Relaxed structures from a DFT study of interstitial O in amorphous In-Ga-Zn oxide (In:Ga:Zn = 3:2:1)

They can include metastable forms and reference structures, such as a clean host or a free molecule. Learned potentials proposed many of the starting structures, and made any amorphous part.

A periodic cell (Ga24In36O103Zn12), relaxed in r2SCAN:
175
Lattice="12.9878 0 0 0 12.9878 0 0 0 12.9878" pbc="T T T"
O 10.161 11.428 0.059
O 0.722 11.74 0.076
O 9.067 9.082 0.425
Ga 10.31 0.261 0.474
O 0.619 2.278 0.816
O 12.327 9.468 0.76
In 2.749 11.908 0.832
O 3.099 5.877 1.034
Ga 0.42 8.043 1.04
O 5.5 0.549 1.12
Ga 4.294 4.443 1.092
In 7.42 1.41 1.168
O 7.569 3.522 1.433
O 10.551 6.69 1.365
O 0.172 6.246 1.528
O 6.586 8.125 1.474
Ga 12.545 11.189 1.55
O 11.665 3.976 1.57
O 5.754 5.479 1.582
In 5.947 10.167 1.611
In 8.646 7.476 1.708
O 9.586 1.405 1.808
Zn 9.336 10.459 1.773
O 11.746 12.937 1.814
O 3.967 10.77 2.022
O 7.646 11.299 2.139
In 11.878 2.063 2.295
In 2.092 2.438 2.257
O 4.106 3.113 2.443
Ga 11.613 5.609 2.386
O 1.619 8.355 2.384
O 2.779 0.414 2.571
In 1.991 6.337 2.812
O 10.957 10.627 2.775
O 0.912 10.995 2.838
Ga 7.212 4.473 2.979
In 4.818 0.729 3.078
In 5.596 7.131 3.1
O 1.772 4.307 3.212
O 7.676 6.255 3.24
O 6.927 1.24 3.537
O 8.942 8.45 3.545
O 0.561 1.752 3.599
O 5.365 9.27 3.641
Zn 9.032 1.741 3.672
Zn 10.834 12.317 3.69
Ga 0.917 9.359 3.88
Ga 3.871 10.499 3.876
O 8.52 3.595 4.039
O 3.856 6.385 3.958
O 12.39 8.158 3.992
In 1.335 12.736 4.024
Zn 3.987 4.328 4.076
In 7.419 12.047 4.071
O 10.944 2.433 4.235
O 11.124 5.492 4.167
O 5.339 11.908 4.189
In 10.684 9.19 4.337
O 5.936 4.31 4.365
O 9.225 12.965 4.52
O 2.685 9.172 4.64
Ga 10.12 4.046 4.8
Ga 8.261 7.199 4.848
O 12.364 12.666 4.827
Zn 1.211 4.4 5.05
O 2.93 11.736 5.029
O 4.571 1.414 5.102
O 1.237 6.374 5.054
Zn 12.31 6.767 5.348
O 6.417 7.558 5.336
In 6.466 2.496 5.386
Ga 6.128 9.401 5.369
O 7.625 10.422 5.4
O 0.326 10.194 5.538
In 12.408 1.698 5.603
O 2.983 3.746 5.696
O 10.529 10.75 5.679
In 2.946 7.366 5.774
O 1.488 0.957 5.978
Ga 3.053 1.929 5.959
O 8.136 5.687 6.036
O 9.469 8.003 6.093
Zn 4.624 12.247 6.189
O 0.007 3.617 6.265
Ga 12.095 11.483 6.288
O 8.18 1.908 6.426
Zn 9.28 0.261 6.479
In 6.099 5.661 6.542
O 4.934 10.182 6.494
O 10.211 3.844 6.649
In 2.053 10.556 6.626
In 9.022 9.898 6.928
O 11.172 0.504 6.962
O 4.089 6.106 6.962
O 5.7 3.593 7.066
O 11.516 6.323 7.069
Ga 11.828 4.534 7.306
O 2.587 8.707 7.382
O 5.85 0.077 7.464
In 9.413 6.292 7.553
O 3.25 1.919 7.813
Ga 8.756 2.968 7.795
In 3.628 4.197 7.757
O 0.257 11.66 7.759
O 8.79 11.886 7.793
O 3.073 11.968 7.891
In 1.584 0.471 8.088
Zn 4.444 9.552 8.197
O 7.418 9.552 8.378
O 10.628 9.95 8.371
O 12.977 1.775 8.538
In 5.206 1.677 8.712
O 6.212 6.089 8.733
In 6.785 11.649 8.651
Ga 11.313 0.951 8.789
O 8.765 4.59 8.769
O 9.847 2.051 9.01
O 1.958 4.32 9.015
O 11.978 4.295 9.119
O 7.198 2.332 9.166
Zn 1.9 8.439 9.184
O 9.411 7.461 9.282
Ga 0.516 3.297 9.441
O 0.263 7.477 9.428
Ga 9.746 11.327 9.39
In 11.396 8.363 9.451
O 4.64 3.629 9.61
O 5.1 10.826 9.648
O 3.967 8.403 9.66
Ga 0 11.325 9.652
O 11.283 12.333 9.689
In 6.75 4.324 9.789
Ga 8.037 8.59 9.832
O 1.656 10.283 9.834
Ga 5.062 6.944 9.863
In 3.246 11.909 10.143
O 8.115 12.347 10.235
O 1.169 12.828 10.196
O 4.517 0.617 10.388
In 10.389 3.759 10.36
O 9.122 9.947 10.703
In 8.218 1.459 10.839
O 6.528 7.991 10.81
O 12.226 10.001 10.779
In 2.951 4.193 10.918
O 3.794 6.119 10.95
O 10.86 1.681 11.093
O 0.913 2.856 11.18
Zn 0.18 6.754 11.181
O 8.613 3.556 11.332
In 4.875 9.587 11.392
O 11.224 7.52 11.584
O 6.255 5.07 11.717
Zn 1.254 10.038 11.807
O 11.322 4.863 11.878
O 1.377 5.442 11.912
O 3.22 10.795 12
In 0.789 0.873 12.09
In 8.15 11.294 12.146
O 6.641 2.237 12.209
O 11.532 1.232 12.325
In 4.677 1.472 12.322
In 10.803 9.513 12.286
O 1.408 8.084 12.397
Ga 2.924 6.898 12.462
Ga 10.28 6.216 12.565
O 6.287 10.598 12.584
O 8.541 0.372 12.661
O 2.794 0.642 12.682
O 3.787 3.392 12.66
Ga 7.53 4.155 12.699
O 4.431 8.022 12.726
In 6.234 6.89 12.754
In 0.067 4.133 12.907
O 8.424 6.05 12.913

A periodic cell (Ga24In36O103Zn12), relaxed in HSE06:
175
Lattice="12.9878 0 0 0 12.9878 0 0 0 12.9878" pbc="T T T"
O 10.116 11.438 0.057
O 0.753 11.746 0.118
Ga 10.304 0.277 0.447
O 9.119 9.044 0.457
O 0.654 2.288 0.819
O 12.331 9.488 0.771
In 2.776 11.925 0.832
O 3.054 5.897 1.023
Ga 0.415 8.053 1.045
O 5.516 0.626 1.146
In 7.424 1.453 1.07
Ga 4.266 4.48 1.066
O 7.515 3.554 1.402
O 10.526 6.63 1.403
O 11.669 3.937 1.538
O 5.711 5.55 1.49
O 0.149 6.259 1.498
O 6.602 8.129 1.461
In 5.965 10.154 1.606
Ga 12.554 11.2 1.572
In 8.645 7.46 1.72
Zn 9.327 10.476 1.748
O 9.501 1.368 1.771
O 11.722 12.952 1.811
O 3.995 10.79 2.015
O 7.633 11.277 2.165
In 11.938 2.052 2.294
In 2.096 2.448 2.289
O 4.043 3.212 2.445
Ga 11.638 5.559 2.375
O 1.595 8.326 2.408
O 2.81 0.425 2.593
In 1.968 6.305 2.806
O 10.94 10.639 2.778
O 0.893 10.987 2.878
Ga 7.279 4.436 3.01
In 4.848 0.688 3.1
In 5.589 7.116 3.065
O 1.582 4.307 3.162
O 7.635 6.242 3.238
O 6.918 1.224 3.625
O 0.584 1.7 3.603
Zn 9.018 1.715 3.644
O 8.946 8.392 3.564
O 5.364 9.247 3.624
Zn 10.853 12.313 3.725
O 3.856 6.36 3.927
Ga 0.922 9.34 3.899
Ga 3.882 10.483 3.863
O 8.622 3.599 3.983
O 12.378 8.175 4.034
In 1.355 12.722 4.036
Zn 4.05 4.338 4.105
In 7.435 12.042 4.078
O 10.982 2.374 4.211
O 11.204 5.433 4.162
O 5.356 11.881 4.197
O 5.988 4.238 4.346
In 10.662 9.184 4.308
O 9.232 12.955 4.533
O 2.705 9.154 4.629
Ga 10.202 3.994 4.787
Ga 8.231 7.183 4.87
O 12.385 12.631 4.871
Zn 1.193 4.394 5.037
O 2.942 11.715 5.021
O 4.55 1.385 5.111
O 1.247 6.373 5.061
O 6.397 7.554 5.34
In 6.436 2.454 5.428
Zn 12.315 6.753 5.355
Ga 6.126 9.396 5.351
O 7.629 10.405 5.387
In 12.415 1.667 5.62
O 0.379 10.154 5.577
O 2.969 3.728 5.657
O 10.559 10.705 5.687
In 2.947 7.358 5.759
O 1.489 0.941 5.987
Ga 3.04 1.922 5.96
O 8.107 5.691 6.069
O 9.435 7.99 6.115
Zn 4.647 12.244 6.174
O 12.977 3.597 6.26
Ga 12.135 11.404 6.287
Zn 9.286 0.292 6.488
O 8.164 1.931 6.451
O 4.95 10.179 6.496
O 10.212 3.828 6.64
In 6.089 5.672 6.575
In 2.101 10.549 6.624
O 4.072 6.081 6.921
In 9.02 9.89 6.92
O 11.151 0.596 6.987
O 5.654 3.612 7.044
O 11.496 6.29 7.067
Ga 11.82 4.51 7.314
O 2.612 8.701 7.375
O 5.83 0.085 7.487
In 9.409 6.297 7.564
In 3.605 4.192 7.737
O 3.233 1.923 7.808
Ga 8.775 2.991 7.799
O 0.238 11.661 7.773
O 8.783 11.876 7.768
O 3.05 11.964 7.9
In 1.568 0.459 8.09
Zn 4.463 9.545 8.204
O 7.422 9.563 8.383
O 10.608 9.942 8.374
O 0.005 1.765 8.567
In 6.781 11.644 8.628
In 5.167 1.675 8.732
O 6.174 6.1 8.735
Ga 11.307 0.979 8.82
O 8.752 4.599 8.78
O 1.953 4.325 9.009
O 9.814 2.059 9.056
O 11.966 4.257 9.123
O 7.152 2.364 9.154
Zn 1.881 8.464 9.165
O 9.409 7.475 9.287
O 0.235 7.51 9.43
Ga 9.735 11.33 9.364
Ga 0.523 3.292 9.452
In 11.377 8.387 9.479
O 4.611 3.643 9.592
O 5.1 10.838 9.647
O 3.968 8.413 9.674
Ga 12.971 11.34 9.663
O 11.26 12.337 9.672
In 6.707 4.332 9.765
Ga 8.04 8.605 9.837
Ga 5.063 6.966 9.89
O 1.639 10.291 9.855
In 3.234 11.903 10.134
O 8.084 12.36 10.192
O 1.165 12.824 10.211
O 4.456 0.63 10.387
In 10.406 3.739 10.403
O 9.111 9.969 10.705
In 8.163 1.476 10.792
O 6.528 8.006 10.813
O 12.2 10.024 10.787
In 2.947 4.223 10.908
O 3.815 6.13 10.987
O 10.979 1.69 11.083
O 0.94 2.863 11.186
Zn 0.172 6.763 11.176
O 8.666 3.5 11.401
In 4.884 9.615 11.392
O 11.226 7.545 11.607
O 6.323 5.099 11.676
Zn 1.265 10.059 11.824
O 11.347 4.888 11.875
O 1.37 5.448 11.894
O 3.237 10.822 11.997
In 0.821 0.888 12.094
O 6.61 2.195 12.145
In 8.138 11.342 12.094
O 11.577 1.197 12.297
In 4.661 1.494 12.314
In 10.804 9.535 12.303
O 1.407 8.101 12.408
Ga 2.92 6.931 12.468
O 8.565 0.398 12.579
O 3.803 3.422 12.63
Ga 10.314 6.234 12.586
O 6.312 10.603 12.585
O 2.805 0.657 12.71
Ga 7.614 4.26 12.696
In 6.204 6.903 12.749
O 4.43 8.057 12.716
In 0.089 4.132 12.901
O 8.453 6.06 12.905

A periodic cell (Ga24In36O102Zn12), relaxed in r2SCAN:
174
Lattice="12.9878 0 0 0 12.9878 0 0 0 12.9878" pbc="T T T"
O 10.258 11.485 0.019
O 0.716 11.75 0.055
In 0.242 4.385 0.24
Ga 10.418 0.372 0.326
O 9.07 9.164 0.403
O 0.631 2.4 0.816
O 12.334 9.468 0.752
In 2.733 11.924 0.831
O 3.011 5.843 1.037
Ga 0.435 8.049 1.01
O 5.509 0.593 1.141
In 7.447 1.428 1.147
Ga 4.264 4.455 1.092
O 7.561 3.54 1.434
O 10.584 6.76 1.386
O 6.603 8.112 1.414
O 5.711 5.525 1.494
O 0.146 6.25 1.53
Ga 12.545 11.208 1.519
In 5.961 10.154 1.594
O 9.657 1.467 1.741
O 11.625 4.046 1.681
In 8.653 7.511 1.651
Zn 9.387 10.548 1.741
O 11.779 12.975 1.78
O 3.98 10.788 2.01
O 7.658 11.298 2.122
In 11.864 2.107 2.293
In 2.081 2.445 2.305
O 1.6 8.332 2.387
O 4.056 3.187 2.482
Ga 11.557 5.673 2.494
O 2.799 0.432 2.596
O 10.987 10.641 2.768
O 0.913 10.983 2.822
In 1.979 6.326 2.852
Ga 7.29 4.444 3.01
In 4.848 0.714 3.102
In 5.618 7.114 3.056
O 1.551 4.317 3.173
O 7.699 6.238 3.186
O 6.965 1.227 3.55
O 8.946 8.44 3.516
O 0.539 1.722 3.593
Zn 9.085 1.725 3.615
O 5.375 9.251 3.614
Zn 10.881 12.353 3.649
O 3.867 6.368 3.929
Ga 0.905 9.339 3.869
Ga 3.881 10.483 3.856
O 12.38 8.114 4.032
In 1.341 12.717 4.015
O 8.522 3.534 4.114
Zn 4.055 4.343 4.122
In 7.443 12.03 4.059
O 5.36 11.887 4.194
O 10.951 2.454 4.272
O 11.044 5.522 4.268
In 10.68 9.183 4.314
O 5.988 4.309 4.373
O 9.253 12.958 4.486
O 2.687 9.159 4.623
Ga 8.307 7.181 4.814
O 12.381 12.649 4.838
Ga 10.103 4.024 4.922
O 2.948 11.72 5.015
O 4.632 1.421 5.112
Zn 1.169 4.394 5.064
O 1.226 6.371 5.086
O 6.453 7.538 5.294
In 6.563 2.494 5.419
Zn 12.288 6.745 5.446
Ga 6.142 9.376 5.351
O 7.633 10.409 5.398
O 0.34 10.164 5.532
In 12.439 1.708 5.594
O 2.962 3.715 5.637
O 10.528 10.732 5.671
In 2.949 7.365 5.765
Ga 3.085 1.903 5.934
O 1.515 0.942 5.954
O 8.187 5.661 5.969
O 9.496 7.983 6.084
Zn 4.652 12.208 6.183
O 12.979 3.628 6.337
Ga 12.105 11.435 6.263
Zn 9.248 0.233 6.447
In 6.137 5.656 6.495
O 4.934 10.135 6.483
O 8.214 1.888 6.561
In 2.074 10.535 6.602
O 10.22 3.777 6.775
O 11.132 0.537 6.899
O 4.105 6.067 6.863
In 9.033 9.869 6.931
O 5.706 3.598 7.065
O 11.502 6.26 7.181
O 2.585 8.692 7.385
O 5.849 0.047 7.477
Ga 11.81 4.47 7.476
In 9.379 6.23 7.577
In 3.629 4.195 7.701
O 0.233 11.663 7.749
O 3.25 1.912 7.793
O 8.796 11.871 7.793
O 3.085 11.934 7.878
Ga 8.81 2.908 7.987
In 1.606 0.436 8.068
Zn 4.418 9.55 8.207
O 7.415 9.54 8.374
O 10.644 9.96 8.366
O 0.012 1.735 8.494
Ga 11.334 0.9 8.673
In 5.193 1.646 8.708
O 8.535 4.593 8.69
O 6.145 6.164 8.662
In 6.787 11.618 8.661
O 1.968 4.396 8.946
O 7.192 2.309 9.203
Zn 1.868 8.44 9.185
O 9.951 1.98 9.297
O 11.951 4.118 9.289
O 9.394 7.469 9.255
Ga 0.608 3.267 9.369
O 0.246 7.454 9.408
In 11.379 8.342 9.431
Ga 9.751 11.325 9.391
O 4.613 3.607 9.573
In 6.652 4.357 9.661
O 3.913 8.404 9.689
O 5.087 10.806 9.651
Ga 0.002 11.333 9.655
O 11.277 12.368 9.706
Ga 5.042 6.979 9.847
Ga 8.028 8.581 9.832
O 1.653 10.284 9.831
In 3.236 11.905 10.155
O 8.099 12.314 10.246
O 1.175 12.825 10.186
O 4.516 0.608 10.402
O 9.134 9.934 10.691
O 6.512 7.989 10.812
O 12.223 9.992 10.75
In 8.086 1.415 10.869
In 2.949 4.17 10.894
In 10.887 3.165 10.965
O 3.912 6.067 11.012
O 1.083 2.83 11.081
Zn 0.132 6.655 11.123
In 4.868 9.585 11.415
O 8.956 3.264 11.614
O 6.463 5.026 11.635
O 11.228 7.501 11.575
Zn 1.255 10.037 11.804
O 1.444 5.475 11.886
O 11.546 4.875 11.989
O 3.218 10.803 12.01
In 0.743 0.949 12.08
O 11.515 1.403 12.112
O 6.627 2.235 12.207
In 8.189 11.263 12.17
In 4.656 1.48 12.34
In 10.827 9.517 12.266
Ga 2.911 6.881 12.45
O 1.408 8.086 12.379
O 3.817 3.411 12.648
Ga 10.369 6.173 12.588
O 6.291 10.614 12.576
O 8.559 0.349 12.663
O 2.756 0.672 12.709
Ga 7.721 4.151 12.667
In 6.183 6.816 12.717
O 4.412 8.012 12.742
O 8.531 5.995 12.914

A periodic cell (Ga24In36O103Zn12, charge -1, net moment 1 μB), relaxed in r2SCAN:
175
Lattice="12.9878 0 0 0 12.9878 0 0 0 12.9878" pbc="T T T"
O 10.201 11.483 0.07
O 0.707 11.704 0.095
Ga 10.364 0.331 0.421
O 9.076 9.183 0.476
O 0.732 2.348 0.847
O 12.325 9.461 0.812
In 2.724 11.881 0.861
O 3.128 5.886 1.041
O 5.488 0.491 1.111
In 7.431 1.274 1.147
Ga 4.313 4.447 1.096
Ga 0.434 8.05 1.07
O 7.484 3.432 1.39
O 10.564 6.702 1.38
O 6.588 8.16 1.499
O 11.658 3.958 1.551
O 5.781 5.474 1.6
O 0.203 6.259 1.566
In 5.972 10.199 1.63
Ga 12.54 11.201 1.587
In 8.667 7.542 1.72
Zn 9.339 10.589 1.782
O 9.458 1.202 1.854
O 11.774 12.951 1.902
O 3.987 10.778 2.047
O 7.633 11.38 2.174
In 12.003 2.05 2.261
In 2.173 2.453 2.282
O 4.173 3.108 2.441
Ga 11.635 5.6 2.357
O 1.654 8.375 2.394
O 2.799 0.4 2.577
In 2.021 6.358 2.823
O 10.958 10.667 2.792
O 0.957 11.003 2.826
Ga 7.208 4.475 2.916
In 4.831 0.683 3.084
In 5.617 7.143 3.108
O 1.885 4.329 3.246
O 7.682 6.265 3.236
O 6.893 1.232 3.569
O 0.645 1.79 3.632
O 8.973 8.439 3.582
Zn 9.005 1.744 3.697
O 5.373 9.271 3.668
Zn 10.804 12.396 3.676
O 8.608 3.648 3.88
Ga 0.94 9.383 3.892
Ga 3.886 10.497 3.901
O 3.882 6.407 3.979
O 12.417 8.179 3.988
In 1.35 12.739 4.036
Zn 3.995 4.344 4.08
O 11.2 5.479 4.148
In 7.439 12.079 4.143
O 10.988 2.401 4.172
O 5.352 11.896 4.23
O 5.957 4.315 4.347
In 10.716 9.221 4.326
O 9.234 0.007 4.615
Ga 10.179 4.027 4.708
O 2.698 9.174 4.662
O 12.374 12.679 4.785
Ga 8.271 7.173 4.854
Zn 1.229 4.407 5.05
O 4.507 1.398 5.101
O 1.254 6.382 5.065
O 2.936 11.73 5.052
Zn 12.329 6.778 5.327
In 6.356 2.493 5.375
O 6.432 7.551 5.356
Ga 6.139 9.394 5.388
O 7.641 10.401 5.396
O 0.324 10.248 5.517
In 12.407 1.684 5.607
O 2.992 3.752 5.721
O 10.551 10.729 5.699
In 2.955 7.379 5.793
O 1.471 0.933 6.012
Ga 3.011 1.933 5.983
O 8.135 5.664 6.065
O 9.465 7.98 6.112
O 0.025 3.605 6.248
Zn 4.596 12.244 6.217
O 8.131 1.984 6.274
Ga 12.071 11.567 6.302
O 4.972 10.182 6.537
Zn 9.294 0.353 6.609
O 10.247 3.804 6.562
In 6.091 5.669 6.55
In 2.015 10.571 6.657
In 9.039 9.884 6.918
O 11.266 0.401 6.973
O 4.086 6.128 6.997
O 11.526 6.314 7.039
O 5.658 3.624 7.062
Ga 11.832 4.527 7.262
O 2.576 8.721 7.4
O 5.838 0.075 7.473
In 9.435 6.324 7.545
Ga 8.756 3.011 7.642
O 3.224 1.917 7.833
In 3.606 4.207 7.78
O 0.274 11.618 7.78
O 8.776 11.845 7.766
O 3.066 11.971 7.911
In 1.556 0.466 8.124
Zn 4.424 9.539 8.213
O 7.439 9.51 8.382
O 10.617 9.917 8.393
O 12.947 1.782 8.527
O 9.559 1.652 8.586
In 6.773 11.602 8.614
In 5.162 1.65 8.747
O 8.838 4.551 8.725
O 6.219 6.073 8.759
Ga 11.268 0.986 8.871
O 1.917 4.327 9.016
O 7.122 2.341 9.148
O 11.933 4.291 9.076
Zn 1.907 8.432 9.21
O 9.427 7.411 9.327
Ga 0.472 3.298 9.436
Ga 9.732 11.312 9.375
O 0.266 7.476 9.455
In 11.401 8.371 9.504
O 4.592 3.625 9.628
O 3.968 8.392 9.678
O 5.096 10.817 9.659
Ga 12.973 11.328 9.669
O 11.267 12.309 9.701
In 6.718 4.298 9.78
Ga 8.057 8.57 9.848
Ga 5.06 6.932 9.893
O 1.659 10.276 9.862
In 3.218 11.881 10.164
O 8.102 12.292 10.193
O 1.142 12.822 10.217
In 10.296 3.932 10.328
O 4.444 0.601 10.404
O 10.687 1.871 10.613
In 8.351 1.436 10.658
O 9.14 9.923 10.723
O 6.533 7.986 10.807
O 12.244 10.005 10.814
In 2.904 4.181 10.937
O 3.751 6.111 10.94
O 0.903 2.85 11.167
Zn 0.201 6.772 11.219
O 8.498 3.595 11.258
In 4.906 9.589 11.411
O 11.253 7.565 11.616
O 6.208 5.058 11.729
Zn 1.248 10.036 11.831
O 11.26 4.914 11.876
O 1.342 5.42 11.939
O 3.232 10.774 12.03
In 0.717 0.86 12.128
In 8.182 11.32 12.128
O 6.593 2.134 12.157
In 4.619 1.429 12.339
In 10.817 9.552 12.326
O 1.43 8.08 12.424
O 8.606 0.423 12.532
O 11.654 1.327 12.547
Ga 2.958 6.907 12.475
Ga 7.279 3.867 12.623
Ga 10.25 6.291 12.572
O 6.32 10.616 12.595
O 2.74 0.61 12.696
O 3.803 3.388 12.667
O 4.484 7.996 12.713
In 0.003 4.072 12.846
In 6.323 6.886 12.765
O 8.421 6.29 12.887

A periodic cell (Ga24In36O103Zn12, charge -1, net moment 1 μB), relaxed in HSE06:
175
Lattice="12.9878 0 0 0 12.9878 0 0 0 12.9878" pbc="T T T"
O 10.135 11.482 0.064
O 0.744 11.703 0.137
Ga 10.345 0.329 0.406
O 9.123 9.119 0.51
O 0.773 2.351 0.837
O 12.338 9.479 0.812
In 2.764 11.899 0.857
O 3.105 5.908 1.031
O 5.492 0.536 1.119
In 7.416 1.326 1.094
Ga 4.292 4.47 1.071
Ga 0.443 8.066 1.093
O 7.517 3.472 1.373
O 10.542 6.627 1.368
O 11.686 3.922 1.513
O 6.605 8.147 1.508
O 5.76 5.496 1.552
O 0.202 6.294 1.6
In 5.973 10.166 1.623
Ga 12.556 11.201 1.614
In 8.676 7.497 1.734
O 9.396 1.161 1.819
Zn 9.328 10.566 1.771
O 11.751 12.93 1.918
O 4.001 10.776 2.04
In 12.055 2.017 2.213
O 7.617 11.322 2.188
In 2.183 2.454 2.289
Ga 11.656 5.559 2.32
O 4.155 3.135 2.407
O 1.652 8.374 2.424
O 2.826 0.402 2.595
In 2.019 6.352 2.825
O 10.94 10.655 2.8
Ga 7.232 4.453 2.926
O 0.941 11.001 2.874
In 4.851 0.678 3.096
In 5.62 7.124 3.096
O 7.656 6.248 3.246
O 1.887 4.327 3.252
O 6.889 1.223 3.605
O 0.66 1.756 3.611
O 9.002 8.372 3.595
Zn 9 1.724 3.651
O 5.369 9.256 3.664
Zn 10.828 12.386 3.688
O 8.636 3.632 3.882
Ga 0.942 9.38 3.923
Ga 3.891 10.488 3.894
O 3.888 6.405 3.964
O 12.408 8.21 4.034
In 1.372 12.736 4.048
O 11.015 2.358 4.115
Zn 4.008 4.34 4.072
O 11.251 5.433 4.112
In 7.438 12.067 4.115
O 5.357 11.887 4.225
O 5.968 4.261 4.311
In 10.697 9.226 4.327
O 9.228 12.977 4.583
Ga 10.236 3.986 4.652
O 2.708 9.171 4.672
O 12.393 12.668 4.817
Ga 8.254 7.165 4.873
O 4.519 1.397 5.108
Zn 1.255 4.412 5.064
O 1.268 6.386 5.072
O 2.947 11.719 5.057
Zn 12.334 6.76 5.307
In 6.364 2.492 5.396
O 6.426 7.554 5.365
Ga 6.143 9.396 5.375
O 7.645 10.402 5.384
In 12.414 1.675 5.586
O 0.352 10.243 5.558
O 3.006 3.738 5.726
O 10.567 10.716 5.718
In 2.96 7.38 5.79
O 1.482 0.935 6.009
Ga 3.025 1.925 5.991
O 8.121 5.682 6.094
O 9.432 7.997 6.136
O 0.016 3.593 6.219
Zn 4.627 12.231 6.198
O 8.121 1.963 6.322
Ga 12.093 11.542 6.309
O 10.272 3.773 6.504
O 4.987 10.176 6.537
Zn 9.288 0.328 6.55
In 6.091 5.698 6.596
In 2.041 10.572 6.664
In 9.031 9.901 6.922
O 11.227 0.463 6.967
O 4.077 6.121 6.978
O 11.503 6.286 7.008
O 5.666 3.658 7.052
Ga 11.83 4.512 7.24
O 2.593 8.727 7.403
O 5.808 0.066 7.504
Ga 8.827 3.052 7.582
In 9.437 6.357 7.552
O 3.221 1.905 7.837
In 3.611 4.207 7.775
O 0.254 11.636 7.797
O 8.772 11.865 7.76
O 3.039 11.96 7.938
In 1.55 0.457 8.12
Zn 4.437 9.541 8.222
O 7.446 9.542 8.396
O 10.591 9.92 8.41
O 12.96 1.766 8.523
In 6.771 11.614 8.615
O 9.609 1.83 8.714
O 8.834 4.57 8.684
In 5.121 1.626 8.782
O 6.187 6.068 8.78
Ga 11.269 0.998 8.853
O 1.914 4.317 9.005
O 11.925 4.259 9.047
O 7.052 2.311 9.193
Zn 1.896 8.453 9.203
O 9.424 7.436 9.33
Ga 0.472 3.286 9.423
Ga 9.722 11.322 9.372
O 0.24 7.513 9.468
In 11.384 8.401 9.539
O 4.56 3.634 9.619
O 3.982 8.398 9.692
O 5.096 10.833 9.663
Ga 12.96 11.344 9.685
O 11.249 12.327 9.681
In 6.686 4.276 9.756
Ga 5.063 6.937 9.935
Ga 8.06 8.594 9.857
O 1.635 10.281 9.89
In 3.206 11.878 10.172
O 8.095 12.31 10.171
O 1.138 12.82 10.232
In 10.278 3.896 10.279
O 4.418 0.598 10.437
In 8.318 1.46 10.649
O 10.752 1.866 10.676
O 9.125 9.945 10.738
O 6.541 7.999 10.812
O 12.209 10.035 10.83
In 2.876 4.217 10.931
O 3.725 6.136 10.966
O 0.892 2.82 11.147
O 8.487 3.592 11.224
Zn 0.193 6.774 11.221
In 4.921 9.61 11.403
O 11.238 7.569 11.628
O 6.222 5.091 11.687
O 11.216 4.892 11.834
O 1.277 5.381 11.923
Zn 1.251 10.051 11.855
O 3.251 10.786 12.029
In 0.728 0.851 12.139
In 8.162 11.362 12.097
O 6.572 2.188 12.185
In 4.606 1.467 12.348
In 10.809 9.554 12.349
O 1.436 8.083 12.445
O 8.591 0.449 12.488
Ga 2.982 6.959 12.496
O 11.679 1.306 12.594
O 3.797 3.42 12.633
Ga 7.301 3.929 12.608
Ga 10.236 6.272 12.554
O 6.34 10.608 12.599
O 2.748 0.62 12.714
O 4.514 8.024 12.709
In 12.945 4.004 12.774
In 6.333 6.894 12.768
O 8.406 6.253 12.89
